Relaxed surfaces of ThNdNi4 (P6/mmm)

Miller indices refer to the conventional cell with roughly a = 4.0 Å, c = 7.7 Å. A slab's termination, or an adsorbate's site, needn't be the most stable one. Unless it was free, the lattice is the bulk crystal's, which may come from another functional.

A (10-12) slab (5 Nd, 20 Ni and 5 Th atoms), relaxed in PBEsol:
30
Lattice="4.0184 0 0 0 10.3053 0 0 0 26.8803" pbc="T T F"
Ni 2.009 0.774 8.16
Ni 0 6.19 8.223
Nd 0 2.902 8.372
Th 2.009 8.085 8.359
Ni 0 10.123 8.707
Ni 2.009 5.144 8.816
Ni 0 8.451 10.323
Ni 2.009 3.471 10.449
Nd 2.009 0.465 10.876
Th 0 5.607 10.884
Ni 2.009 7.728 11.251
Ni 0 2.722 11.365
Ni 2.009 6.158 12.958
Ni 0 1.173 13.093
Th 2.009 3.254 13.44
Nd 0 8.407 13.44
Ni 0 5.335 13.787
Ni 2.009 0.351 13.923
Ni 0 3.787 15.515
Ni 2.009 9.086 15.629
Th 0 0.902 15.997
Nd 2.009 6.044 16.004
Ni 2.009 3.038 16.432
Ni 0 8.363 16.557
Ni 2.009 1.364 18.064
Ni 0 6.691 18.174
Nd 0 3.607 18.508
Th 2.009 8.73 18.521
Ni 0 0.318 18.658
Ni 2.009 5.735 18.721

A (0001) slab (2 Nd, 8 Ni and 2 Th atoms), relaxed in PBEsol with the first 6 atoms held:
12
Lattice="4.0184 0 0 -2.0092 3.48 0 0 0 28.8167" pbc="T T F"
Ni 2.009 1.16 11.404
Ni 0 2.32 11.404
Nd 0 0 13.407
Ni 2.009 1.16 15.41
Ni 0 2.32 15.41
Th 0 0 17.207
Ni 2.009 1.16 7.839
Ni 0 2.32 7.839
Th 0 0 9.528
Ni 2.009 1.16 19.13
Ni 0 2.32 19.13
Nd 0 0 20.831

A (10-13) slab (12 Nd, 48 Ni and 12 Th atoms), relaxed in PBEsol:
72
Lattice="4.0184 0 0 0 25.8265 0 0 0 27.9086" pbc="T T F"
Nd 0 2.703 7.932
Ni 2.009 18.441 8.364
Ni 0 5.689 8.542
Ni 2.009 4.487 8.81
Th 2.009 7.478 8.873
Ni 0 17.38 8.874
Th 0 20.233 8.975
Ni 0 23.145 9.201
Ni 2.009 10.354 9.293
Ni 0 9.322 9.664
Ni 2.009 22.194 9.687
Ni 2.009 2.424 9.931
Nd 0 12.362 9.907
Nd 2.009 25.221 9.882
Ni 0 15.421 10.147
Ni 0 1.461 10.606
Ni 2.009 14.438 10.762
Ni 0 7.319 10.852
Th 2.009 17.385 10.881
Th 0 4.438 10.972
Ni 2.009 20.326 11.042
Ni 2.009 6.45 11.663
Ni 0 19.413 11.737
Nd 2.009 9.513 11.913
Nd 0 22.479 11.903
Ni 2.009 12.54 12.106
Ni 0 25.504 12.106
Ni 0 11.64 12.834
Th 2.009 1.624 12.894
Th 0 14.564 12.893
Ni 2.009 24.593 12.858
Ni 0 17.505 13.05
Ni 2.009 4.592 13.07
Ni 0 3.621 13.71
Ni 2.009 16.552 13.706
Nd 0 6.72 13.925
Nd 2.009 19.612 13.984
Ni 0 9.779 14.202
Ni 2.009 22.711 14.199
Ni 0 21.74 14.838
Ni 2.009 8.827 14.859
Th 2.009 11.768 15.016
Th 0 24.708 15.015
Ni 0 1.738 15.051
Ni 2.009 14.691 15.075
Ni 2.009 0.828 15.803
Ni 0 13.791 15.803
Nd 2.009 3.853 16.005
Nd 0 16.819 15.996
Ni 2.009 6.919 16.172
Ni 0 19.881 16.246
Ni 0 6.006 16.866
Th 2.009 21.894 16.937
Th 0 8.947 17.028
Ni 0 11.893 17.146
Ni 2.009 19.013 17.056
Ni 2.009 24.871 17.303
Ni 2.009 10.911 17.762
Nd 0 1.111 18.026
Nd 2.009 13.97 18.001
Ni 0 23.907 17.978
Ni 0 4.138 18.222
Ni 2.009 17.01 18.245
Ni 0 15.977 18.616
Ni 2.009 3.187 18.707
Th 2.009 6.099 18.933
Ni 2.009 8.952 19.035
Th 0 18.853 19.035
Ni 0 21.844 19.098
Ni 2.009 20.642 19.367
Ni 0 7.891 19.545
Nd 2.009 23.629 19.976

A (11-24) slab (8 Nd, 32 Ni and 8 Th atoms), relaxed in PBEsol:
48
Lattice="6.96 0 0 0 11.0611 0 0 0 25.4332" pbc="T T F"
Nd 0 2.713 8.037
Th 0 8.282 8.059
Ni 1.15 5.714 8.245
Ni 5.81 5.714 8.245
Ni 1.124 11.02 8.176
Ni 5.837 11.02 8.176
Ni 2.329 9.369 9.202
Ni 4.631 9.369 9.202
Nd 3.48 1.172 9.257
Ni 2.317 3.994 9.315
Ni 4.643 3.994 9.315
Th 3.48 6.708 9.253
Ni 1.177 7.891 10.561
Ni 5.783 7.891 10.561
Ni 1.171 2.506 10.683
Ni 5.789 2.506 10.683
Th 0 5.205 10.694
Nd 0 10.748 10.69
Th 3.48 3.758 11.996
Ni 2.333 6.433 11.95
Ni 4.627 6.433 11.95
Nd 3.48 9.281 11.997
Ni 2.33 1.057 12.074
Ni 4.63 1.057 12.074
Th 0 2.306 13.438
Ni 1.15 5.007 13.36
Ni 5.81 5.007 13.36
Nd 0 7.844 13.436
Ni 1.147 10.692 13.483
Ni 5.813 10.692 13.483
Th 3.48 0.859 14.739
Nd 3.48 6.377 14.743
Ni 2.309 3.558 14.75
Ni 4.651 3.558 14.75
Ni 2.303 9.234 14.872
Ni 4.657 9.234 14.872
Ni 1.163 2.07 16.119
Ni 5.797 2.07 16.119
Nd 0 4.892 16.176
Ni 1.151 7.756 16.231
Ni 5.809 7.756 16.231
Th 0 10.417 16.18
Ni 2.33 0.351 17.188
Ni 4.63 0.351 17.188
Ni 2.356 6.105 17.257
Ni 4.604 6.105 17.257
Nd 3.48 3.351 17.396
Th 3.48 8.843 17.374

A (20-23) slab (16 Nd, 64 Ni and 16 Th atoms), relaxed in PBEsol:
96
Lattice="8.0367 0 0 2.0092 18.4398 0 0 0 27.2165" pbc="T T F"
Th 8.034 6.079 8.234
Ni 2.781 5.506 8.619
Ni 5.251 5.512 8.621
Nd 2.031 1.225 8.693
Nd 6.01 1.225 8.695
Ni 2.01 17.616 8.809
Ni 6.029 17.555 8.794
Ni 4.021 3.477 8.901
Ni 8.044 3.584 8.892
Ni 4.02 12.68 9.439
Th 2.022 14.63 9.378
Th 6.015 14.619 9.384
Ni 8.036 12.743 9.477
Ni 4.007 16.689 9.462
Ni 8.051 16.686 9.457
Ni 1.888 7.287 9.833
Ni 6.147 7.29 9.836
Nd 4.016 9.434 9.99
Nd 8.04 9.514 10.017
Ni 2.01 11.795 10.199
Ni 6.027 11.782 10.192
Ni 4.017 6.557 10.486
Ni 8.038 2.045 10.65
Ni 4.019 1.979 10.663
Th 2.026 4.263 10.77
Th 6.013 4.263 10.766
Ni 8.036 6.523 10.928
Ni 8.036 15.238 11.279
Ni 4.019 15.265 11.301
Nd 2.004 17.597 11.54
Nd 6.033 17.595 11.526
Ni 2.002 1.434 11.682
Ni 6.036 1.439 11.686
Ni 6.027 10.344 12.009
Ni 2.01 10.36 12.018
Th 4.022 12.522 12.175
Th 8.032 12.522 12.207
Ni 2.009 14.627 12.295
Ni 6.027 14.652 12.306
Ni 4.019 5.29 12.532
Ni 8.037 5.114 12.749
Nd 2.048 7.463 12.819
Nd 5.989 7.458 12.822
Ni 4.015 9.726 12.975
Ni 8.04 9.706 12.983
Ni 1.944 0.162 13.613
Ni 6.092 0.168 13.619
Th 4.017 2.338 13.596
Th 8.038 2.31 13.621
Ni 2.074 4.486 13.604
Ni 5.963 4.48 13.597
Ni 2.012 13.362 14.241
Ni 6.025 13.381 14.233
Nd 3.98 15.625 14.397
Nd 8.075 15.629 14.394
Ni 6.027 17.974 14.468
Ni 2.009 17.798 14.685
Ni 8.037 8.435 14.91
Ni 4.018 8.461 14.922
Th 2.005 10.566 15.041
Th 6.032 10.566 15.009
Ni 4.018 12.728 15.199
Ni 8.038 12.744 15.207
Ni 2.016 3.214 15.534
Ni 6.019 3.209 15.531
Nd 4.023 5.491 15.676
Nd 8.031 5.493 15.691
Ni 2.009 7.823 15.915
Ni 6.028 7.85 15.938
Ni 6.028 16.565 16.289
Th 1.992 0.385 16.446
Th 6.042 0.385 16.45
Ni 4.017 2.603 16.567
Ni 8.036 2.67 16.554
Ni 2.01 16.531 16.731
Ni 4.018 11.293 17.018
Ni 8.037 11.306 17.024
Nd 6.024 13.574 17.199
Nd 2.011 13.654 17.227
Ni 4.139 15.801 17.383
Ni 7.917 15.798 17.381
Ni 6.029 10.345 17.739
Ni 2.021 6.399 17.754
Ni 6.013 6.401 17.759
Th 4.005 8.458 17.839
Th 8.049 8.468 17.832
Ni 2.008 10.408 17.778
Ni 4.011 1.064 18.325
Ni 8.035 1.171 18.315
Ni 4.018 5.472 18.407
Ni 8.035 5.533 18.422
Nd 1.988 3.423 18.523
Nd 6.045 3.423 18.521
Ni 3.247 17.582 18.598
Ni 8.814 17.576 18.596
Th 6.03 17.009 18.983
